Relaxed structures: amorphous In49Ga19Sn18Zn14 oxide

A learned potential made each cell by melting and quenching, and DFT then relaxed it at 0 K.

A cell of the glass, with its volume free (Ga8In20O62Sn7Zn6), relaxed in r2SCAN+rVV10:
103
Lattice="10.8808 0 0 0 10.8808 0 0 0 10.8808" pbc="T T T"
In 6.596 3.168 0
O 5.225 4.734 0.017
O 7.184 10.302 0.021
In 9.642 8.498 0.059
O 5.091 8.312 0.389
Zn 0.307 0.798 0.537
In 1.331 4.268 0.58
O 8.104 4.504 0.555
O 10.677 2.798 0.795
O 2.23 8.655 0.879
O 4.672 0.309 1.116
O 7.758 1.749 1.097
O 10.468 9.936 1.285
Ga 2.422 6.931 1.382
Ga 8.068 6.029 1.631
In 3.457 1.899 1.704
Sn 6.55 0.301 1.762
O 1.713 0.843 1.82
O 0.859 6.071 1.817
O 5.384 2.882 2.091
In 4.632 4.899 2.052
O 9.19 7.601 2.129
Zn 5.827 8.07 2.132
O 2.655 3.864 2.349
O 6.396 6.158 2.343
In 9.21 2.754 2.397
O 7.213 9.491 2.562
In 1.582 9.86 2.595
O 3.67 6.677 2.676
O 9.182 5.106 2.886
In 9.265 9.683 3.078
Sn 10.524 6.595 3.245
O 9.413 0.838 3.385
O 6.166 0.674 3.756
O 0.213 8.511 3.808
O 3.348 9.7 3.825
O 10.709 3.055 4
O 7.747 3.174 3.977
O 3.628 1.855 4.117
Sn 5.837 2.619 4.101
O 5.779 8.026 4.124
In 1.881 3.236 4.184
O 5.195 4.606 4.331
Zn 6.564 6.181 4.292
In 3.805 7.708 4.456
O 1.1 10.819 4.552
O 0.064 5.642 4.88
In 6.564 9.78 4.928
In 9.213 4.383 5.052
O 8.621 9.647 5.093
Sn 3.105 0.289 5.296
In 10.317 1.312 5.259
O 7.948 6.001 5.526
O 2.179 7.765 5.624
O 2.723 4.455 5.711
Sn 0.757 9.174 5.809
O 1.525 2.085 6.05
Zn 1.528 6.097 6.015
O 5.526 2.614 6.134
O 4.62 6.618 6.234
O 4.881 10.348 6.204
Sn 4.687 4.566 6.356
O 9.258 2.827 6.495
O 6.875 8.349 6.815
O 2.296 10.084 6.838
O 10.493 10.669 6.858
O 10.586 7.882 6.958
In 8.862 9.119 7.091
Ga 7.201 6.466 7.216
In 7.338 2.778 7.326
Ga 1.801 3.605 7.255
In 4.624 8.4 7.446
O 6.405 4.734 7.463
O 0.867 5.2 7.526
O 7.163 0.628 7.621
Ga 5.286 0.541 7.937
O 3.556 1.302 7.918
In 1.329 0.554 8.198
O 3.621 4.222 8.17
O 8.791 6.238 8.214
Ga 10.672 6.391 8.413
O 1.188 2.595 8.665
O 5.922 7.035 8.778
O 3.143 7.616 8.766
O 5.189 9.815 8.971
O 8.509 9.214 9.14
Ga 3.782 2.615 9.236
O 8.176 2.723 9.285
O 5.558 2.066 9.388
In 8.242 0.527 9.494
In 10.223 3.001 9.539
In 4.24 5.917 9.522
O 10.325 0.792 9.647
O 0.245 7.746 9.692
Ga 1.907 8.509 9.813
O 2.175 10.324 9.783
O 10.579 5.039 9.93
Zn 8.534 5.461 9.89
Sn 6.616 8.554 9.962
Zn 3.979 9.966 10.693
O 2.851 2.801 10.772
O 2.671 5.794 10.865
O 7.94 7.221 10.867

A cell of the glass, with its volume free (Ga7In19O58Sn7Zn5), relaxed in r2SCAN+rVV10:
96
Lattice="10.8227 0 0 0 10.8227 0 0 0 10.8227" pbc="T T T"
O 1.159 0.721 0.28
O 2.75 9.25 0.299
O 5.5 0.011 0.433
In 9.858 1.476 0.513
O 3.754 6.527 0.529
O 7.97 2.464 0.57
In 3.425 0.36 0.914
O 5.194 3.049 0.973
O 6.459 5.328 1.029
Ga 1.836 3.177 1.211
Zn 6.93 0.934 1.31
Zn 4.533 4.894 1.341
O 7.813 9.048 1.302
O 9.011 6.59 1.426
In 6.797 7.26 1.417
Ga 3.409 8.071 1.536
O 0.089 2.895 1.644
O 2.211 4.896 1.786
O 0.265 9.592 1.957
O 8.739 0.695 2.191
O 2.971 2.042 2.209
O 5.119 8.153 2.311
Sn 9.198 9.627 2.568
O 2.159 7.542 2.782
O 3.163 10.221 2.906
O 5.911 0.7 3.076
In 5.011 2.637 3.083
In 10.105 6.297 3.126
Zn 10.426 3.175 3.437
O 4.619 4.724 3.356
Zn 1.348 9.068 3.549
In 2.747 5.802 3.706
In 5.083 9.645 3.676
O 9.168 4.62 3.782
In 2.218 1.009 3.931
O 9.862 8.21 3.942
O 7.981 9.876 4.231
In 7.608 1.106 4.333
O 9.554 1.805 4.494
O 6.635 2.98 4.455
O 0.775 5.776 4.477
O 1.225 2.763 4.612
O 3.824 1.984 4.936
O 4.456 7.044 4.856
Ga 5.266 5.363 4.986
O 1.1 10.381 4.981
In 8.19 4 5.465
Ga 8.991 9.044 5.611
O 4.777 10.093 5.604
O 3.408 4.912 5.715
Ga 10.43 1.452 6.046
O 6.656 5.246 6.139
Sn 2.322 3.295 6.239
O 6.853 0.873 6.408
Sn 0.322 6.303 6.351
O 1.844 7.674 6.387
O 7.537 8.23 6.352
Sn 4.864 1.187 6.476
O 10.196 8.042 6.661
O 9.65 10.662 6.68
O 9.334 5.452 6.845
In 3.642 6.843 6.818
O 9.101 2.688 6.901
In 0.854 9.517 6.917
O 1.186 1.725 7.058
O 0.996 4.56 7.19
In 6.072 9.367 7.194
O 3.795 2.637 7.468
In 7.619 6.546 7.608
O 5.485 7.381 7.72
O 4.682 10.709 8.022
In 8.26 1.117 8.154
In 10.008 3.911 8.378
O 3.052 6.309 8.732
O 1.276 10.095 8.801
O 7.19 10.281 8.899
In 1.567 1.387 9.135
O 6.533 2.127 9.083
O 8.753 7.699 9.121
O 10.081 1.953 9.243
Zn 3.971 3.252 9.405
O 5.299 4.615 9.425
O 8.195 4.968 9.389
Ga 5.44 0.644 9.542
In 4.943 6.67 9.623
O 3.617 1.348 9.874
O 0.016 4.992 9.936
Ga 7.961 9.133 10.148
O 2.161 3.506 10.198
O 6.404 7.929 10.306
In 1.925 5.756 10.4
Sn 9.549 6.394 10.361
Sn 6.78 3.765 10.511
O 9.588 10.158 10.473
O 0.505 7.473 10.595
Sn 0.717 9.503 10.722

A cell of the glass, with its volume free (Ga7In19O59Sn7Zn6), relaxed in r2SCAN+rVV10:
98
Lattice="10.7641 0 0 0 10.7641 0 0 0 10.7641" pbc="T T T"
O 9.663 8.325 0.028
Sn 2.141 0.19 0.117
O 5.027 7.332 0.237
O 1.84 8.894 0.277
In 4.541 3.046 0.369
O 0.443 6.428 0.476
O 3.505 4.806 0.574
In 0.074 2.357 0.662
O 4.07 10.281 0.691
O 2.406 2.057 0.788
O 6.337 4.381 0.783
Ga 1.703 5.161 0.819
Zn 7.72 2.904 0.942
Ga 9.369 6.604 0.855
O 6.928 9.628 0.967
O 0.196 0.28 1.059
O 7.545 7.008 1.313
Sn 5.713 0.393 1.512
Ga 4.209 6.276 1.455
O 1.115 3.915 2.044
O 9.423 2.903 2.223
O 2.522 6.533 2.209
O 4.673 2.097 2.255
O 7.229 1.523 2.419
In 1.967 8.6 2.377
Zn 10.018 10.026 2.428
In 7.13 5.343 2.57
O 9.43 5.703 2.582
In 6.557 8.349 2.732
In 2.604 2.335 2.895
O 0.037 8.298 2.942
O 5.269 6.536 2.954
O 2.306 10.727 2.952
O 5.417 10.122 3.304
Sn 10.543 4.142 3.517
O 8.391 9.047 3.516
Ga 8.61 1.84 3.646
O 9.854 0.448 4.028
O 6.635 3.987 3.98
O 3.238 8.368 4.026
Sn 9.505 7.278 4.083
O 3.123 4.301 4.242
In 5.73 2.157 4.257
O 1.047 2.69 4.299
O 7.58 6.645 4.322
In 3.369 6.346 4.377
Sn 3.621 10.282 4.446
O 3.719 1.626 4.634
O 9.208 3.286 4.759
O 0.035 5.701 4.79
O 7.449 1.311 5.15
In 0.639 1.056 5.421
In 8.459 10.19 5.396
In 6.458 5.293 5.602
Ga 3.206 3.242 5.766
O 1.874 10.204 5.795
O 9.931 8.145 5.874
O 4.783 6.417 5.963
O 5.09 3.411 6.094
O 4.599 10.377 6.197
O 2.138 6.956 6.338
Zn 1.054 8.572 6.406
O 7.463 8.845 6.555
In 8.703 2.942 6.686
O 9.751 0.862 6.752
O 2.208 1.961 6.816
In 0.664 5.463 6.761
Zn 5.655 8.953 6.865
O 7.988 5.241 6.99
Zn 3.114 0.202 7.326
O 2.6 4.548 7.268
In 8.587 7.263 7.441
O 10.456 3.729 7.673
Sn 3.685 6.365 7.708
O 7.246 2.481 8.001
In 5.422 3.317 8.101
O 4.601 8.096 8.126
O 0.388 9.049 8.249
O 10.392 6.379 8.381
In 10.292 0.102 8.616
In 1.886 2.985 8.644
O 5.226 5.307 8.666
O 7.414 7.733 9.133
O 2.925 10.373 9.084
O 3.876 2.593 9.198
O 2.48 6.922 9.286
O 8.429 10.494 9.328
Ga 9.855 4.406 9.362
O 0.877 1.326 9.518
Zn 7.655 1.422 9.507
Sn 0.647 7.714 9.71
In 3.872 8.692 9.949
O 0.83 4.076 10.129
In 6.584 6.09 10.132
O 9.105 2.719 10.196
O 8.67 5.406 10.324
Ga 7.988 9.019 10.341
O 6.172 1.667 10.712

A cell of the glass, with its volume free (Ga8In20O61Sn7Zn5), relaxed in r2SCAN+rVV10:
101
Lattice="10.824 0 0 0 10.824 0 0 0 10.824" pbc="T T T"
O 5.822 8.194 0.156
Sn 1.266 7.547 0.325
In 10.347 2.203 0.587
O 4.913 3.356 0.559
Ga 9.006 5.038 0.632
In 2.072 10.486 0.572
Zn 4.209 5.175 0.67
O 10.667 6.062 0.841
In 9.383 10.006 0.948
O 0.454 9.2 1.23
O 2.047 4.063 1.265
In 5.374 9.944 1.274
Ga 2.875 2.416 1.524
O 8.263 8.369 1.547
O 1.281 1.393 1.639
Ga 5.891 2.01 1.672
Zn 5.952 7.069 1.855
O 9.953 3.835 2.031
O 7.745 5.879 1.965
O 3.457 9.993 2.087
O 2.006 6.925 2.215
O 9.618 0.896 2.289
O 7.318 3.008 2.261
O 6.549 0.34 2.468
Sn 0.718 5.277 2.5
O 4.818 5.615 2.516
O 4.266 2.002 2.657
O 5.624 8.57 3.045
Ga 8.566 7.219 3.104
In 3.426 8.23 3.229
Zn 0.597 0.881 3.36
In 6.712 4.718 3.383
Sn 8.821 2.343 3.468
O 10.172 6.342 3.706
O 1.685 4.524 4.045
O 8.877 8.803 4.04
In 7.193 10.042 4.086
In 3.69 5.035 4.391
O 2.191 1.553 4.501
O 10.541 2.34 4.53
O 5.371 3.755 4.609
O 7.482 6.416 4.599
O 1.954 8.347 4.663
O 8.205 0.928 4.808
In 4.206 1.895 4.758
O 8.159 3.8 4.77
In 10.733 8.404 4.889
O 0.29 10.476 4.861
O 4.235 6.978 5.018
Ga 1.281 3.115 5.455
In 9.373 5.407 5.618
O 3.784 10.451 5.581
Ga 1.926 0.059 5.761
O 3.091 3.62 5.96
In 6.099 7.145 6.034
O 6.654 9.332 6.012
In 9.845 0.917 6.142
O 5.746 1.469 6.071
In 6.729 3.309 6.407
O 10.297 7.113 6.44
In 2.982 8.085 6.438
O 0.056 4.132 6.533
O 1.082 1.493 6.815
O 5.601 5.179 6.964
Sn 5.181 10.572 7.066
O 1.694 9.581 7.164
O 9.728 9.896 7.309
O 8.294 4.626 7.392
Zn 3.716 4.756 7.451
O 8.936 2.005 7.697
O 2.7 6.458 7.72
O 4.638 8.614 7.658
Zn 0.666 6.578 7.848
O 7.249 7.319 7.785
Sn 7.978 9.135 7.845
O 4.042 0.865 8.321
Sn 9.895 3.681 8.331
O 6.798 10.69 8.299
Ga 0.387 9.524 8.486
In 2.008 1.47 8.669
O 6.335 2.99 8.667
In 6.828 5.33 8.759
O 3.209 3.46 8.865
O 0.052 5.245 9.048
O 0.432 7.908 9.314
In 7.693 1.479 9.386
In 4.07 7.492 9.404
O 0.921 -0.001 9.639
O 0.541 2.72 9.577
Sn 4.71 2.276 9.679
O 5.15 5.79 9.839
O 8.555 9.066 9.768
In 1.701 4.452 9.992
O 8.113 6.104 10.203
O 8.895 3.528 10.256
O 9.179 0.757 10.513
O 2.672 6.166 10.528
O 2.875 8.743 10.535
O 3.123 1.456 10.72
Ga 7.664 7.785 10.683
O 5.966 1 10.816

A cell of the glass, with its volume free (Ga7In19O59Sn7Zn6), relaxed in r2SCAN+rVV10:
98
Lattice="10.8377 0 0 0 10.8377 0 0 0 10.8377" pbc="T T T"
Sn 0.942 0.179 0.147
O 7.487 2.691 0.491
O 9.903 4.223 0.509
O 1.089 6.136 0.461
In 5.66 7.224 0.508
Ga 3.177 9.137 0.637
Sn 7.954 4.584 0.866
In 8.124 9.1 1.114
In 0.069 7.752 1.241
O 10.257 9.782 1.237
O 3.474 4.701 1.259
O 3.571 7.456 1.264
O 2.491 10.636 1.402
O 10.815 1.428 1.459
Sn 6.303 1.377 1.639
O 4.401 2.335 1.632
O 8.905 7.198 1.556
O 6.36 5.54 1.752
O 7.937 0.146 1.984
O 6.435 8.315 2.211
In 10.513 3.305 2.268
In 2.416 6.007 2.387
Ga 9.713 0.319 2.54
Zn 3.393 0.962 2.637
O 5.114 0.106 2.741
In 4.961 4.189 2.808
O 8.863 4.59 2.88
O 6.599 2.803 3.028
O 0.87 7.078 3.173
In 7.57 6.748 3.303
O 1.02 4.007 3.713
O 9.445 2.03 3.796
O 1.883 0.938 3.858
In 5.414 9.397 3.938
O 3.846 6.169 3.958
O 9.987 10.284 4.169
O 3.882 3.321 4.432
Sn 7.936 3.477 4.378
O 6.605 5.056 4.395
In 10.664 5.684 4.642
O 9.157 7.062 4.617
O 3.201 9.083 4.588
Sn 2.049 2.636 4.928
O 6.354 7.826 4.875
Ga 2.77 7.301 5.018
Ga 9.966 0.947 5.254
Zn 9.787 8.676 5.373
Sn 2.054 10.425 5.633
O 6.896 2.497 5.74
O 9.386 4.18 5.696
O 6.183 10.517 5.677
In 5.533 6.11 5.778
O 1.444 6.249 5.817
O 3.384 1.108 6.006
O 0.747 1.264 6.123
In 4.859 2.745 6.202
O 0.569 9.216 6.325
Zn 6.87 8.811 6.489
O 3.863 7.071 6.561
O 8.931 0.831 6.705
Ga 7.075 0.95 6.807
O 2.073 3.433 6.762
O 4.725 4.614 7.145
O 8.666 8.719 7.061
Zn 4.533 10.754 7.152
In 2.611 5.351 7.401
O 6.782 6.471 7.533
Ga 9.156 4.105 7.565
O 2.809 9.786 7.571
O 5.484 1.513 7.756
O 5.631 9.282 7.943
In 1.194 2.018 8.166
O 7.516 3.627 8.25
O 9.829 5.741 8.273
In 9.281 10.299 8.338
In 4.031 8.075 8.407
In 1.007 8.755 8.428
O 10.427 3.19 8.564
O 7.483 0.305 8.741
O 2.171 7.029 8.695
In 8.426 7.238 8.716
Sn 6.071 4.989 8.754
O 0.274 0.18 9.01
O 2.272 4.398 9.369
O 9.963 8.512 9.412
Zn 6.691 2.117 9.495
O 4.738 6.367 9.61
Ga 6.125 10.034 9.618
O 5.283 3.531 9.826
In 0.216 4.883 9.762
O 2.089 1.666 10.065
O 7.442 5.784 10.151
O 7.193 8.558 10.188
O 4.555 9.061 10.281
Zn 2.902 6.081 10.424
O 1.537 9.047 10.536
O 5.794 0.649 10.691
In 3.511 3.064 10.691

A cell of the glass, with its volume free (Ga8In18O58Sn7Zn5), relaxed in r2SCAN+rVV10:
96
Lattice="10.6851 0 0 0 10.6851 0 0 0 10.6851" pbc="T T T"
O 1.895 4.841 0.194
In 0.532 3.313 0.331
In 6.642 9.048 0.286
O 0.708 9.699 0.28
O 6.569 2.43 0.391
Zn 8.903 6.49 0.357
O 5.526 5.307 0.488
O 0.024 6.962 0.483
In 2.812 9.534 0.748
O 8.108 4.752 0.862
O 5.537 10.666 0.904
O 8.357 10.05 0.985
O 4.706 8.271 1.128
O 9.544 2.138 1.199
O 7.571 7.498 1.42
O 4.095 2.251 1.518
Sn 1.557 6.39 1.62
O 1.217 2.527 2.132
In 7.637 2.637 2.086
In 4.397 4.196 2.08
O 3.492 6.02 2.086
O 2.841 10.656 2.444
Sn 7.017 5.898 2.483
O 2.228 8.103 2.635
In 5.018 0.062 2.82
O 6.307 4.082 2.946
Ga 4.135 7.625 2.858
Sn 8.655 9.842 2.92
O 10.114 8.46 3.046
Ga 10.404 2.125 3.092
O 7.167 0.659 3.204
In 2.804 1.915 3.285
O 0.805 5.522 3.277
O 10.218 0.341 3.456
In 1.177 9.653 3.648
O 5.709 6.911 3.676
O 8.808 2.818 3.783
O 3.304 3.846 3.923
O 8.472 5.93 3.866
O 4.519 9.099 4.058
O 4.679 1.29 4.472
O 7.773 8.906 4.479
O 0.634 3.17 4.715
In 9.62 4.458 4.699
In 9.498 7.514 4.796
O 2.156 0.455 4.878
Sn 1.939 4.939 4.915
Ga 6.036 8.416 5.016
In 6.757 1.112 5.232
O 2.951 6.645 5.603
O 0.286 8.916 5.633
Ga 3.837 0.013 5.752
O 0.156 5.929 5.81
Zn 1.647 2.104 6.006
O 5.217 4.651 6.123
O 5.713 10.108 6.105
O 8.358 0.781 6.505
O 5.827 7.455 6.634
O 8.93 4.263 6.715
Ga 4.447 6.19 6.689
O 8.638 7.32 6.749
O 2.319 3.997 6.769
Zn 6.991 4.17 6.771
In 1.804 8.017 6.825
O 6.3 2.31 6.872
O 0.36 1.195 7.102
O 3.282 1.362 7.09
O 3.327 9.401 7.128
In 9.833 10.104 7.063
In 4.311 3.15 7.234
Sn 9.854 5.922 7.718
In 9.91 2.667 8.008
Zn 5.159 9.496 7.951
Ga 7.185 7.117 8.054
Ga 7.377 1.134 8.173
O 0.885 6.846 8.327
O 0.756 9.369 8.326
O 6.718 5.312 8.402
O 3.684 6.069 8.395
In 1.909 0.46 8.488
O 0.022 4.403 8.842
Zn 1.961 5.163 8.817
O 8.055 2.748 8.942
O 8.798 10.641 8.875
O 5.922 0.326 8.977
O 8.758 6.889 9.172
O 5.989 8.1 9.215
O 4.861 3.175 9.275
O 0.532 1.761 9.64
Ga 0.713 8.134 9.844
O 3.297 0.294 9.975
Sn 6.761 4.102 9.997
In 4.392 6.784 10.238
Sn 4.89 1.473 10.413
O 2.464 7.663 10.49
In 9.859 0.382 10.625
